Relaxed surfaces of B3SiLiNa (P-3m1)

Miller indices refer to the conventional cell with roughly a = 4.9 Å, c = 8.2 Å. A slab's termination, or an adsorbate's site, needn't be the most stable one. Unless it was free, the lattice is the bulk crystal's, which may come from another functional.

A (0001) slab (12 B, 4 Li, 4 Na and 4 Si atoms), relaxed in r2SCAN+rVV10:
24
Lattice="4.8183 0 0 -2.4091 4.1727 0 0 0 29.6722" pbc="T T F"
Na 0 2.782 7.385
Si 2.409 1.391 8.912
B 0.859 0.496 9.96
B 3.96 0.496 9.96
B 2.409 3.181 9.96
Li 0 2.782 10.053
Li 2.409 1.391 11.369
B 0 0.991 11.459
B -1.551 3.677 11.459
B 1.551 3.677 11.459
Si 0 2.782 12.508
Na 2.409 1.391 14.029
Na 0 2.782 15.643
Si 2.409 1.391 17.164
B 0.858 0.495 18.213
B 3.96 0.495 18.213
B 2.409 3.182 18.213
Li 0 2.782 18.304
Li 2.409 1.391 19.62
B 0 0.991 19.712
B -1.551 3.677 19.712
B 1.551 3.677 19.712
Si 0 2.782 20.76
Na 2.409 1.391 22.287

A (01-12) slab (24 B, 8 Li, 8 Na and 8 Si atoms), relaxed in r2SCAN+rVV10 with the first 20 atoms held:
48
Lattice="4.8183 0 0 0 11.7255 0 0 0 26.503" pbc="T T F"
Na 0 10.243 11.386
Si 2.409 8.194 11.482
B 0.858 6.82 11.6
B 3.96 6.82 11.6
B 0.858 5.06 11.972
B 3.96 5.06 11.972
Si 2.409 3.685 12.09
Na 0 1.636 12.186
B 0 6.118 13.016
Li 2.409 6.468 13.231
Li 0 8.381 13.272
B 2.409 8.732 13.487
Na 2.409 1.488 14.317
Si 0 11.164 14.413
B 1.551 9.79 14.531
B 3.267 9.79 14.531
B 1.551 8.03 14.903
B 3.267 8.03 14.903
Si 0 6.655 15.021
Na 2.409 4.606 15.117
Na 2.409 5.161 6.684
Li 0 2.517 7.367
B 2.409 2.632 7.71
Si 0 5.096 8.593
B 1.538 3.72 8.726
B 3.28 3.72 8.726
B 1.539 1.94 9.06
B 3.279 1.94 9.06
Na 2.409 10.646 9.154
Si 0 0.669 9.349
B 2.409 2.998 10.122
Li 2.409 5.598 10.183
Li 0 3.45 10.37
B 0 5.749 10.558
B 2.409 9.1 15.945
Li 2.409 11.399 16.133
Li 0 9.252 16.32
B 0 0.126 16.381
Si 2.409 2.455 17.154
Na 0 4.203 17.349
B 0.87 1.185 17.443
B 3.948 1.185 17.443
B 0.871 11.13 17.777
B 3.948 11.13 17.777
Si 2.409 9.754 17.91
B 0 0.492 18.793
Li 2.409 0.607 19.136
Na 0 9.688 19.819

A (21-34) slab (54 B, 18 Li, 18 Na and 18 Si atoms), relaxed in r2SCAN+rVV10 with the first 46 atoms held:
108
Lattice="11.7255 0 0 5.7857 11.2796 0 0 0 27.8603" pbc="T T F"
B 8.779 9.036 11.627
Si 5.07 0.612 11.686
B 10.691 5.263 11.713
Na 4.149 6.301 11.768
B 12.451 5.457 12.031
B 7.721 10.311 12.073
Na 16.023 9.467 12.336
Si 9.317 3.877 12.418
B 9.481 10.505 12.391
B 11.393 6.733 12.477
Li 2.287 1.205 12.66
Li 9.13 6.866 12.696
B 11.749 1.338 12.879
Si 13.826 4.193 12.938
B 7.721 8.845 12.965
Na 12.905 9.883 13.02
B 10.691 2.613 13.325
B 9.481 9.039 13.283
Na 7.268 1.769 13.588
B 12.451 2.807 13.643
Si 6.347 7.459 13.67
B 8.423 10.314 13.729
Li 11.043 4.786 13.912
Li 6.16 10.447 13.948
B 8.779 4.919 14.131
B 10.691 1.147 14.217
Si 10.856 7.775 14.19
Na 4.149 2.185 14.272
B 0.726 1.341 14.535
B 7.721 6.195 14.577
Na 4.298 5.351 14.84
B 9.481 6.389 14.895
Si 15.103 11.04 14.922
B 11.393 2.616 14.981
Li 9.13 2.749 15.2
Li 8.073 8.368 15.165
Si 2.1 0.077 15.442
B 5.809 8.501 15.383
B 7.721 4.729 15.469
Na 12.905 5.767 15.524
B 9.481 4.922 15.787
B 16.477 9.777 15.829
Na 13.053 8.932 16.092
B 6.511 9.97 16.147
Si 6.347 3.342 16.175
B 8.423 6.198 16.233
Na 8.938 9.128 7.275
Si 3.508 0.68 7.641
Na 12.359 1.354 8.174
B 12.016 9.852 8.224
B 10.915 11.039 8.348
Na 15.153 10.019 8.727
Si 12.058 4.197 8.799
B 12.742 11.25 8.815
Li 11.993 7.391 8.966
B 3.156 1.991 9.108
Li 5.477 1.861 9.181
B 10.798 9.403 9.256
B 1.982 3.26 9.547
Na 9.17 5.02 9.492
B 12.709 9.599 9.716
B 3.677 3.431 9.913
Li 14.008 5.443 9.926
Si 9.375 8.029 9.911
B 11.538 10.815 10.005
Li 8.998 10.92 10.152
B 2.039 1.777 10.439
B 11.787 5.443 10.368
Na 8.594 1.483 10.476
Si 13.885 8.293 10.692
B 3.782 1.952 10.811
B 10.738 6.753 10.829
Si 0.601 0.343 11.144
B 12.486 6.898 11.137
B 2.714 3.225 11.281
Li 11.952 3.198 11.347
Li 11.063 8.886 11.488
Li 6.14 6.348 16.372
Li 11.19 0.756 16.513
B 8.703 0.729 16.579
Si 10.816 3.611 16.716
B 4.717 8.336 16.724
B 7.635 2.002 17.049
B 6.465 8.48 17.031
Si 15.043 6.94 17.168
B 9.378 2.177 17.422
Na 2.823 2.471 17.384
B 5.416 9.791 17.493
Li 8.205 4.313 17.708
B 7.74 0.523 17.947
B 5.665 4.419 17.855
Si 7.828 7.205 17.95
Li 14.92 9.791 17.935
B 4.494 5.634 18.145
B 9.435 0.695 18.313
Na 8.032 10.214 18.369
B 6.405 5.83 18.604
Li 5.94 2.093 18.68
B 8.261 1.963 18.752
Li 5.209 7.843 18.894
B 4.461 3.984 19.045
Na 13.775 5.214 19.134
Si 16.87 11.037 19.061
B 6.288 4.194 19.512
B 5.187 5.382 19.636
Na 10.784 2.6 19.686
Si 7.91 3.274 20.219
Na 8.265 6.105 20.586

A (10-10) slab (18 B, 6 Li, 6 Na and 6 Si atoms), relaxed in r2SCAN+rVV10 with the first 16 atoms held:
36
Lattice="4.8183 0 0 0 8.2365 0 0 0 26.3473" pbc="T T F"
B 1.551 7.486 10.592
B 3.267 7.486 10.592
B 1.551 0.751 11.583
B 3.267 0.751 11.583
B 2.409 7.486 12.078
Si 0 1.8 12.478
Na 0 4.929 12.478
Li 0 7.579 12.478
Li 2.409 0.657 13.869
Na 2.409 3.308 13.869
Si 2.409 6.437 13.869
B 0 0.751 14.269
B 0.858 7.486 14.765
B 3.96 7.486 14.765
B 0.858 0.751 15.755
B 3.96 0.751 15.755
Na 0 3.532 7.522
B 0.779 0.97 7.563
B 4.039 0.97 7.563
B 0 7.843 8.004
Li 2.409 7.565 8.152
Si 2.409 1.794 8.323
Si 0 6.532 9.583
Li 0 0.981 9.86
Na 2.409 4.602 9.985
B 2.409 0.752 10.103
B 0 7.484 16.245
Na 0 3.635 16.363
Li 2.409 7.255 16.487
Si 2.409 1.704 16.764
Si 0 6.442 18.025
Li 0 0.671 18.195
B 2.409 0.393 18.343
Na 2.409 4.705 18.825
B 1.63 7.266 18.785
B 3.189 7.266 18.785

A (11-23) slab (36 B, 12 Li, 12 Na and 12 Si atoms), relaxed in r2SCAN+rVV10 with the first 30 atoms held:
72
Lattice="8.3455 0 0 4.1727 10.9579 0 0 0 26.2485" pbc="T T F"
B 9.336 3.577 10.903
Si 1.391 0.071 11.032
B 4.668 1.426 11.079
B 7.85 3.011 11.548
Si 2.782 4.366 11.595
B 3.182 0.86 11.724
Li 6.955 0.93 11.785
Na 6.955 8.307 11.848
B 3.677 2.554 12.069
B 4.668 0.294 12.369
Na 5.564 5.499 12.59
Li 1.391 1.918 12.652
B 5.164 1.988 12.714
Si 9.736 9.44 12.842
B 4.668 10.795 12.889
B 3.677 1.422 13.359
Si 6.955 2.777 13.406
B 11.527 10.229 13.534
Li 6.955 10.299 13.596
Na 2.782 6.718 13.659
B 7.85 0.965 13.88
B 4.668 9.663 14.18
Na 9.736 3.91 14.401
Li 5.564 0.329 14.463
B 0.991 0.399 14.525
Si 5.564 7.851 14.653
B 8.841 9.206 14.7
Si 2.782 1.188 15.217
B 12.023 10.791 15.17
B 7.355 8.64 15.345
Na 3.939 1.811 6.806
Si 1.51 3.16 7.531
B 4.536 4.915 7.849
B 3.063 4.288 8.137
Na 8.271 0.681 8.238
Li 6.927 4.098 8.195
B 3.542 6.023 8.657
B 4.662 3.542 8.767
Na 5.162 8.189 9.144
Si 5.558 1.721 9.225
B 8.843 3.115 9.265
Li 9.704 5.232 9.26
B 5.225 5.455 9.252
B 3.749 4.676 9.744
Li 2.78 2.363 9.895
B 7.343 2.525 9.913
Si 6.964 6.001 10.098
B 7.85 4.191 10.283
Na 10.235 7.916 10.251
B 8.834 1.902 10.539
Li 5.555 3.523 10.908
Li 11.136 8.694 15.34
B 7.857 10.315 15.71
Na 6.456 4.301 15.997
B 8.841 8.026 15.966
Si 9.727 6.216 16.151
B 9.348 9.692 16.335
Li 5.566 9.854 16.354
B 4.596 7.541 16.504
B 3.121 6.762 16.997
Li 6.987 6.985 16.988
B 7.848 9.102 16.984
Si 11.133 10.496 17.023
Na 3.183 4.028 17.105
B 3.684 8.675 17.481
B 4.803 6.194 17.592
Na 4.247 0.578 18.01
B 5.283 7.929 18.111
Li 9.764 8.119 18.053
B 3.809 7.302 18.4
Si 6.836 9.057 18.717
Na 4.406 10.406 19.442

A (12-33) slab (48 B, 16 Li, 16 Na and 16 Si atoms), relaxed in r2SCAN+rVV10 with the first 36 atoms held:
96
Lattice="9.5423 0 0 1.2165 12.6898 0 0 0 26.7647" pbc="T T F"
B 3.001 6.178 11.543
B 5.081 9.901 11.513
B 4.731 5.687 11.607
Si 2.096 8.032 11.772
Li 5.433 12.286 11.915
Na 7.721 3.834 11.963
Li 3.082 2.449 12.114
Na 10.337 10.901 12.067
Si 6.42 6.703 12.258
B 3.785 9.048 12.423
B 3.435 4.833 12.517
B 5.514 8.556 12.487
B 5.081 1.668 12.88
B 4.218 10.635 12.91
B 5.947 10.144 12.974
Si 3.312 12.489 13.139
Li 5.433 4.053 13.283
Na 8.938 8.291 13.33
Na 0.794 2.668 13.435
Li 4.299 6.906 13.482
Si 7.636 11.16 13.625
B 3.785 0.815 13.791
B 5.514 0.323 13.855
B 4.651 9.29 13.884
B 6.297 6.125 14.248
B 5.947 1.911 14.342
B 4.218 2.403 14.278
Si 3.312 4.256 14.507
Na 8.938 0.058 14.698
Li 6.65 8.51 14.65
Na 2.011 7.125 14.802
Li 5.515 11.363 14.849
Si 7.636 2.927 14.993
B 6.73 4.78 15.222
B 5.001 5.272 15.158
B 4.651 1.058 15.252
Na 5.599 8.647 7.15
Li 2.771 11.271 7.968
B 2.223 9.141 8.14
B 1.822 7.38 8.152
B 10.26 8.432 8.424
Si 3.65 6.768 8.481
B 10.431 10.067 8.563
B 3.722 8.971 8.848
B 2.454 0.864 8.939
Na 7.117 12.526 9.065
Li 2.952 3.363 9.193
Si 10.08 11.805 9.322
Na 6.332 5.171 9.506
Si 5.18 10.332 9.515
Na 8.382 1.87 9.566
B 1.155 0.04 9.654
B 2.402 8.236 9.665
B 4.212 12.162 9.667
Li 1.14 6.137 9.948
Na 8.138 9.364 10.032
B 1.655 1.734 10.147
B 3.77 5.519 10.141
B 3.524 1.173 10.16
Li 2.943 10.399 10.606
Si 0.824 3.524 10.662
Li 4.47 7.796 10.679
Si 5.183 2.247 10.861
B 2.211 0.319 10.994
B 4.251 4.109 11.062
B 2.532 4.592 11.068
B 7.2 6.366 15.697
B 5.481 6.85 15.703
B 7.521 10.639 15.771
Si 4.549 8.712 15.903
Li 5.262 3.163 16.085
Si 8.908 7.435 16.103
Li 6.789 0.56 16.158
B 5.961 5.44 16.624
B 8.077 9.225 16.618
B 6.207 9.786 16.605
Na 1.594 1.594 16.732
Li 8.592 4.822 16.816
B 7.33 2.722 17.1
B 8.577 10.918 17.111
B 6.736 11.487 17.098
Si 4.551 0.627 17.25
Na 1.349 9.089 17.199
Na 3.399 5.787 17.258
Si 10.41 11.844 17.443
Li 6.78 7.596 17.572
Na 3.831 11.122 17.7
B 7.277 10.095 17.825
B 6.01 1.988 17.917
B 8.843 0.892 18.201
B 9.014 2.527 18.34
Si 6.082 4.191 18.284
B 7.509 1.818 18.625
B 7.91 3.579 18.613
Li 8.177 12.377 18.797
Na 4.133 2.311 19.615

A (01-12) slab (24 B, 8 Li, 8 Na and 8 Si atoms), relaxed in r2SCAN+rVV10 with the first 20 atoms held:
48
Lattice="4.8183 0 0 0 11.7255 0 0 0 26.33" pbc="T T F"
Na 0 4.304 11.427
Si 2.409 2.254 11.523
B 0.858 0.88 11.641
B 3.96 0.88 11.641
B 0.858 10.845 12.014
B 3.96 10.845 12.014
Si 2.409 9.471 12.131
Na 0 7.422 12.228
B 0 0.178 13.058
Li 2.409 0.528 13.272
Li 0 2.442 13.314
B 2.409 2.792 13.528
Na 2.409 7.273 14.358
Si 0 5.224 14.454
B 1.551 3.85 14.572
B 3.267 3.85 14.572
B 1.551 2.09 14.945
B 3.267 2.09 14.945
Si 0 0.716 15.063
Na 2.409 10.392 15.159
Na 2.409 11.066 6.726
Li 2.409 6.505 7.283
Li 0 8.472 7.341
B 2.409 8.568 7.649
Si 0 10.951 8.636
B 1.543 9.577 8.747
B 3.275 9.577 8.747
B 1.545 7.807 9.018
B 3.273 7.807 9.018
Si 0 6.453 9.223
Na 2.409 4.432 9.405
B 2.409 8.83 10.132
Li 2.409 11.379 10.222
Li 0 9.233 10.366
B 0 11.544 10.601
B 2.409 3.156 15.981
Li 2.409 5.438 16.161
Li 0 3.326 16.291
B 0 5.866 16.491
Si 2.409 8.277 17.19
Na 0 10.041 17.303
B 0.921 6.987 17.422
B 3.898 6.987 17.422
B 0.91 5.151 17.844
B 3.909 5.151 17.844
Si 2.409 3.773 17.943
B 0 6.287 18.597
Na 0 3.317 19.575

A (12-34) slab (54 B, 18 Li, 18 Na and 18 Si atoms), relaxed in r2SCAN+rVV10 with the first 42 atoms held:
108
Lattice="11.7255 0 0 -5.7857 11.2796 0 0 0 27.2363" pbc="T T F"
B 5.765 4.238 11.422
Li -1.364 8.951 11.549
Si 9.184 3.396 11.689
Si 5.665 6.279 11.791
Li 4.488 0.724 11.931
B -2.641 5.437 12.058
B 7.677 6.544 12.228
B 5.765 2.772 12.314
Na 5.596 9.402 12.291
Na 0.498 3.854 12.441
B 0.329 10.484 12.418
B -1.583 6.712 12.504
B -2.99 7.82 12.674
Li 7.391 1.253 12.801
Si 0.429 6.978 12.941
Si -3.09 9.86 13.043
Li 7.458 4.305 13.183
B 0.329 9.018 13.31
Na 2.626 1.704 13.543
B -1.078 10.126 13.48
B -2.99 6.354 13.566
B 9.084 2.786 13.67
Na 3.468 7.436 13.694
B 1.387 10.294 13.756
B 5.765 0.122 13.926
Li -1.364 4.835 14.053
Si 3.398 10.56 14.193
Si 5.665 2.162 14.295
Li -1.297 7.887 14.435
B 9.084 1.32 14.562
B 7.677 2.428 14.732
Na 5.596 5.286 14.795
B -0.021 9.935 14.818
B 0.329 6.368 14.922
Na -5.288 11.017 14.946
B 10.142 2.596 15.008
B 8.735 3.704 15.178
Li 1.606 8.416 15.305
Si 0.429 2.862 15.445
Si 8.635 5.744 15.547
Li 7.458 0.189 15.687
B 0.329 4.902 15.814
Na 8.524 5.789 6.89
Li -4.538 9.407 7.952
Si 6.47 4.203 8.084
B 5.831 7.61 8.056
Na 1.01 1.691 8.423
B 5.592 5.989 8.355
B -2.88 11.073 8.724
B 7.157 7.047 8.806
B 4.361 7.087 8.787
Li 4.535 1.579 8.993
Li 4.07 4.426 8.974
B 4.978 8.641 9.032
Si -2.592 7.497 9.189
Na 8.36 1.608 9.286
Na 2.42 9.143 9.539
B -2.793 9.55 9.484
Si 5.394 10.492 9.659
B 5.773 7.065 9.847
B -4.234 10.663 9.77
B 6.049 3.375 9.893
B -1.713 10.828 9.967
Na -0.655 5.518 10.081
B 2.677 0.68 10.195
Li 7.528 5.274 10.296
Si 0.325 11.082 10.416
Si 2.649 2.712 10.651
Li -4.296 8.399 10.735
B 6.068 1.866 10.786
B 4.669 2.989 10.953
Na 2.874 5.775 11.085
B -3.096 10.484 11.052
B 7.156 3.125 11.23
B -2.663 6.918 11.176
Na 10.669 1.008 12.028
B -1.077 6.021 16.033
B 8.752 2.246 16.063
B 3.457 9.974 16.147
B 1.42 6.184 16.283
Na 4.098 0.651 16.542
Li 10.437 0.805 16.5
Si 3.418 6.51 16.49
B 0.014 7.245 16.525
Si 0.03 9.354 16.841
Li -1.537 3.886 16.88
B 3.446 8.507 17.093
B 2.08 9.628 17.221
B 0.476 2.063 17.291
Li 2.03 4.219 17.446
B 0.054 5.651 17.362
B 4.52 9.85 17.488
B 1.526 0.541 17.633
Na -2.451 7.983 17.643
B 3.134 10.918 17.656
Na 5.802 7.274 17.76
Si 8.762 1.681 18.051
Si 6.482 10.201 18.096
Li 1.728 7.521 18.269
B 1.891 1.9 18.351
B -0.872 2.154 18.403
B 3.175 9.424 18.586
B 0.373 1.1 18.774
B 0.745 2.88 18.934
Si -0.321 4.565 19.124
Na 1.051 10.8 19.365
Li 4.356 11.178 19.514
Na 8.813 3.723 20.026

A (12-34) slab (54 B, 18 Li, 18 Na and 18 Si atoms), relaxed in r2SCAN+rVV10 with the first 42 atoms held:
108
Lattice="11.7255 0 0 -5.7857 11.2796 0 0 0 27.2363" pbc="T T F"
B 5.765 4.238 11.422
Li -1.364 8.951 11.549
Si 9.184 3.396 11.689
Si 5.665 6.279 11.791
Li 4.488 0.724 11.931
B -2.641 5.437 12.058
B 7.677 6.544 12.228
B 5.765 2.772 12.314
Na 5.596 9.402 12.291
Na 0.498 3.854 12.441
B 0.329 10.484 12.418
B -1.583 6.712 12.504
B -2.99 7.82 12.674
Li 7.391 1.253 12.801
Si 0.429 6.978 12.941
Si -3.09 9.86 13.043
Li 7.458 4.305 13.183
B 0.329 9.018 13.31
Na 2.626 1.704 13.543
B -1.078 10.126 13.48
B -2.99 6.354 13.566
B 9.084 2.786 13.67
Na 3.468 7.436 13.694
B 1.387 10.294 13.756
B 5.765 0.122 13.926
Li -1.364 4.835 14.053
Si 3.398 10.56 14.193
Si 5.665 2.162 14.295
Li -1.297 7.887 14.435
B 9.084 1.32 14.562
B 7.677 2.428 14.732
Na 5.596 5.286 14.795
B -0.021 9.935 14.818
B 0.329 6.368 14.922
Na -5.288 11.017 14.946
B 10.142 2.596 15.008
B 8.735 3.704 15.178
Li 1.606 8.416 15.305
Si 0.429 2.862 15.445
Si 8.635 5.744 15.547
Li 7.458 0.189 15.687
B 0.329 4.902 15.814
Na 8.532 5.785 6.891
Li -4.53 9.404 7.946
Si 6.472 4.201 8.084
B 5.83 7.608 8.056
Na 1.013 1.688 8.421
B 5.594 5.987 8.351
B -2.881 11.066 8.719
B 7.157 7.043 8.803
B 4.362 7.082 8.789
Li 4.523 1.58 8.994
Li 4.078 4.434 9.002
B 4.979 8.636 9.036
Si -2.592 7.494 9.188
Na 8.364 1.601 9.289
Na 2.417 9.138 9.531
B -2.798 9.546 9.492
Si 5.393 10.492 9.651
B 5.774 7.058 9.845
B -4.234 10.656 9.77
B 6.049 3.373 9.893
B -1.712 10.824 9.962
Na -0.657 5.513 10.078
B 2.675 0.68 10.192
Li 7.527 5.276 10.297
Si 0.324 11.08 10.416
Si 2.646 2.708 10.662
Li -4.297 8.394 10.733
B 6.068 1.865 10.786
B 4.669 2.988 10.955
B -3.095 10.475 11.047
Na 2.865 5.776 11.093
B 7.156 3.124 11.229
B -2.664 6.917 11.175
Na 10.679 1.012 12.025
B -1.075 6.022 16.032
B 8.752 2.247 16.063
B 3.457 9.976 16.153
B 1.42 6.183 16.285
Na 4.086 0.637 16.53
Li 10.439 0.807 16.503
Si 3.419 6.519 16.485
B 0.016 7.246 16.527
Si 0.03 9.353 16.839
Li -1.535 3.886 16.883
B 3.446 8.506 17.105
B 2.075 9.632 17.223
B 0.474 2.064 17.292
Li 2.023 4.208 17.439
B 0.055 5.653 17.362
B 4.52 9.85 17.496
B 1.518 0.542 17.628
Na 5.885 7.275 17.611
Na -2.414 7.953 17.684
B 3.131 10.922 17.654
Si 8.761 1.683 18.051
Si 6.482 10.2 18.101
Li 1.728 7.52 18.276
B 1.893 1.897 18.35
B -0.873 2.157 18.406
B 3.167 9.432 18.588
B 0.373 1.102 18.774
B 0.751 2.88 18.935
Si -0.314 4.565 19.126
Na 1.046 10.817 19.36
Li 4.355 11.183 19.512
Na 8.822 3.719 20.033

A (21-33) slab (48 B, 16 Li, 16 Na and 16 Si atoms), relaxed in r2SCAN+rVV10 with the first 36 atoms held:
96
Lattice="9.5423 0 0 -1.2165 12.6898 0 0 0 25.7303" pbc="T T F"
B 2.812 6.736 10.961
B 4.541 6.25 11.06
B 4.891 2.035 11.153
Na 7.532 4.381 11.322
Li 4.027 8.619 11.369
Si 1.906 0.183 11.513
Si 5.014 11.458 11.482
Li 2.893 3.022 11.626
Na -0.612 7.259 11.673
B 2.029 9.605 11.842
B 2.379 5.391 11.936
B 4.108 4.905 12.034
B 1.595 11.193 12.329
B 3.325 10.707 12.427
B 3.675 6.492 12.521
Li 4.027 0.386 12.737
Na 6.315 8.838 12.689
Si 5.014 3.225 12.85
Si 0.69 4.64 12.88
Li 1.676 7.479 12.994
Na 7.714 11.716 13.041
B 2.029 1.372 13.209
B 1.162 9.848 13.303
B 2.892 9.362 13.401
B 1.595 2.96 13.696
B 3.325 2.474 13.795
B 2.458 10.949 13.889
Na 6.315 0.605 14.057
Li 2.811 4.843 14.104
Si 3.797 7.682 14.218
Si -0.527 9.097 14.248
Na 7.714 3.484 14.408
Li 0.46 11.936 14.361
B 0.812 5.829 14.577
B 1.162 1.615 14.671
B 2.892 1.129 14.769
Na 6.924 7.678 7.297
Li 5.288 2.506 7.599
Si 3.085 12.008 7.611
B 5.252 4.749 8.13
B 4.397 10.598 8.192
B 4.745 8.97 8.286
B 6.796 4.117 8.39
Na 1.685 1.367 8.501
B 6.011 10.082 8.462
Si 3.359 3.994 8.685
B 6.373 5.637 8.81
Li 4.232 6.734 8.823
Si 7.652 2.441 8.944
Li 5.59 12.396 8.961
B 4.623 0.641 9.11
Na 0.741 5.279 9.245
B 3.435 9.219 9.163
B 5.925 8.735 9.511
B 4.12 2.272 9.578
Na -0.975 10.279 9.622
B 5.875 1.769 9.761
B 4.884 10.084 9.846
Li 5.252 4.067 10.232
Si 1.83 8.429 10.158
Li 2.757 11.23 10.248
Si 6.366 6.957 10.369
B 3.622 0.929 10.527
B 3.31 5.147 10.452
B 5.352 0.442 10.722
Na 9.073 1.76 11.587
Na 6.172 6.105 14.143
B 0.351 7.423 15.008
B 2.081 6.935 15.203
B 2.393 2.718 15.278
Si 8.88 0.908 15.361
Li 0.452 3.798 15.498
Li 1.73 9.325 15.482
Si 2.656 12.126 15.572
B -0.397 10.47 15.884
B -0.172 6.095 15.969
Na 5.462 10.275 16.109
B 1.583 5.593 16.152
B 8.105 11.82 16.219
Na 4.962 2.586 16.485
B 1.081 7.224 16.62
B 1.052 11.336 16.567
Si 7.593 5.424 16.786
Li 8.44 8.159 16.769
Li 1.471 1.13 16.907
B 8.873 2.228 16.92
Si 2.344 3.871 17.046
Na 4.018 6.497 17.229
B 8.45 3.747 17.34
B 8.018 10.472 17.268
B -0.258 11.584 17.445
B 0.09 9.957 17.539
B 0.451 3.116 17.6
Li 0.415 5.359 18.132
Si 1.402 8.546 18.119
Na 8.322 0.187 18.433

A (11-23) slab (36 B, 12 Li, 12 Na and 12 Si atoms), relaxed in r2SCAN+rVV10 with the first 36 atoms held:
72
Lattice="8.3455 0 0 4.1727 10.9579 0 0 0 28.2376" pbc="T T F"
B 4.668 3.472 11.552
Li 9.736 5.096 11.836
Na 5.564 8.677 11.773
B 5.164 5.166 11.898
Si 5.564 1.66 12.026
B 8.841 3.015 12.073
B 3.677 4.6 12.543
Si 6.955 5.955 12.59
B 7.355 2.449 12.718
Li 2.782 2.519 12.78
Na 11.127 9.896 12.842
B 7.85 4.143 13.064
B 8.841 1.883 13.363
Li 5.564 3.507 13.647
Na 9.736 7.088 13.584
B 9.336 3.577 13.709
Si 1.391 0.071 13.837
B 4.668 1.426 13.884
B 7.85 3.011 14.354
Si 2.782 4.366 14.401
B 3.182 0.86 14.529
Li 6.955 0.93 14.591
Na 6.955 8.307 14.653
B 3.677 2.554 14.874
B 4.668 0.294 15.174
Na 5.564 5.499 15.395
Li 1.391 1.918 15.458
B 5.164 1.988 15.519
Si 9.736 9.44 15.648
B 4.668 10.795 15.695
B 3.677 1.422 16.164
Si 6.955 2.777 16.211
B 11.527 10.229 16.34
Li 6.955 10.299 16.402
Na 2.782 6.718 16.464
B 7.85 0.965 16.685
Si 5.894 4.546 8.591
B 8.789 6.343 8.971
Na 4.074 2.294 9.11
B 7.203 5.948 9.059
Li 2.565 5.674 9.237
B 8.651 4.875 9.68
B 7.699 7.488 9.679
Li 5.317 6.801 9.819
B 9.353 7.357 10.117
Si 1.384 3.208 10.213
B 4.694 4.675 10.256
Na 8.224 0.816 10.56
Na 8.7 9.873 10.627
B 7.97 6.114 10.712
B 3.168 4.089 10.904
Li 6.937 3.956 10.974
Si 11.104 7.647 11.061
B 3.674 5.768 11.243
B 4.671 9.627 16.994
Si 5.587 7.748 17.176
B 1.005 0.348 17.333
Li 5.581 0.481 17.263
B 8.721 9.281 17.525
Na 7.991 5.522 17.61
Na 4.294 3.621 17.678
Si 2.788 1.229 18.025
B 11.997 10.72 17.981
B 7.338 8.038 18.12
Li 11.374 8.594 18.418
B 8.992 7.906 18.558
B 8.04 10.519 18.557
Li 5.78 9.721 19
Na 8.444 2.143 19.128
B 9.488 9.447 19.179
B 7.902 9.052 19.267
Si 10.797 10.849 19.647

A (11-23) slab (54 B, 18 Li, 18 Na and 18 Si atoms), relaxed in r2SCAN+rVV10 with the first 36 atoms held:
108
Lattice="8.3455 0 0 4.1727 10.9579 0 0 0 33.6701" pbc="T T F"
B 7.85 3.011 14.354
Si 2.782 4.366 14.401
B 3.182 0.86 14.529
Li 6.955 0.93 14.591
Na 6.955 8.307 14.653
B 3.677 2.554 14.874
B 4.668 0.294 15.174
Na 5.564 5.499 15.395
Li 1.391 1.918 15.458
B 5.164 1.988 15.519
Si 9.736 9.44 15.648
B 4.668 10.795 15.695
B 3.677 1.422 16.164
Si 6.955 2.777 16.211
B 11.527 10.229 16.34
Li 6.955 10.299 16.402
Na 2.782 6.718 16.464
B 7.85 0.965 16.685
B 4.668 9.663 16.985
Na 9.736 3.91 17.206
Li 5.564 0.329 17.269
B 0.991 0.399 17.33
Si 5.564 7.851 17.459
B 8.841 9.206 17.506
Si 2.782 1.188 18.022
B 12.023 10.791 17.975
B 7.355 8.64 18.151
Li 11.127 8.71 18.212
Na 6.955 5.129 18.275
B 7.85 10.334 18.496
B 8.841 8.074 18.796
Na 5.564 2.321 19.017
Li 5.564 9.698 19.079
B 9.336 9.768 19.141
Si 9.736 6.262 19.269
B 4.668 7.617 19.316
Si 6.38 5.28 9.025
Li 2.277 5.623 9.284
B 6.931 7.152 9.309
Na 3.907 2.096 9.403
B 8.69 6.568 9.411
Li 4.675 7.087 9.436
B 8.35 4.934 9.602
B 8.065 8.042 9.895
Si 1.293 3.326 10.194
B 9.635 7.701 10.206
B 4.748 4.835 10.315
B 7.527 6.161 10.656
B 3.131 4.228 10.875
Na 8.238 0.604 10.954
Li 6.9 3.875 11.03
Si 11.291 7.821 11.231
B 3.692 5.89 11.274
B 4.621 3.591 11.527
Na 5.919 8.587 11.503
Li 9.544 5.324 11.648
Na 9.187 9.851 11.756
Si 5.531 1.754 12.014
B 5.115 5.239 12
B 8.851 3.099 12.095
B 3.617 4.677 12.537
Li 2.771 2.411 12.623
Si 6.932 5.956 12.627
B 7.348 2.499 12.736
B 7.853 4.176 13.102
B 8.841 1.913 13.364
Li 5.531 3.548 13.645
B 9.34 3.594 13.728
Si 1.42 0.094 13.819
Na 9.564 6.875 13.774
B 4.666 1.452 13.882
Na 3.717 8.841 13.908
Na 8.802 1.787 19.762
B 7.853 9.176 19.788
Na 2.954 3.753 19.896
B 3.179 7.034 19.942
Si 11.098 10.534 19.852
Li 6.987 7.08 20.025
B 3.677 8.715 20.306
B 4.665 6.452 20.568
B 5.17 8.129 20.934
Si 5.586 4.672 21.043
Li 9.748 8.217 21.047
B 8.901 5.951 21.133
B 3.667 7.529 21.575
B 7.403 5.389 21.67
Si 6.987 8.874 21.656
Na 3.332 0.777 21.914
Li 2.974 5.304 22.022
B 7.897 7.037 22.143
Na 6.599 2.041 22.167
Si 1.228 2.807 22.439
B 8.826 4.738 22.396
Li 5.618 6.753 22.64
Na 4.28 10.024 22.716
B 9.387 6.4 22.795
B 4.991 4.467 23.014
B 7.77 5.793 23.355
B 2.883 2.927 23.464
Si 2.88 7.302 23.476
B 4.454 2.586 23.775
B 4.169 5.693 24.068
Li 7.843 3.541 24.234
B 3.829 4.06 24.259
Na 8.611 8.532 24.267
B 5.587 3.476 24.361
Li 10.242 5.005 24.386
Si 6.138 5.348 24.645
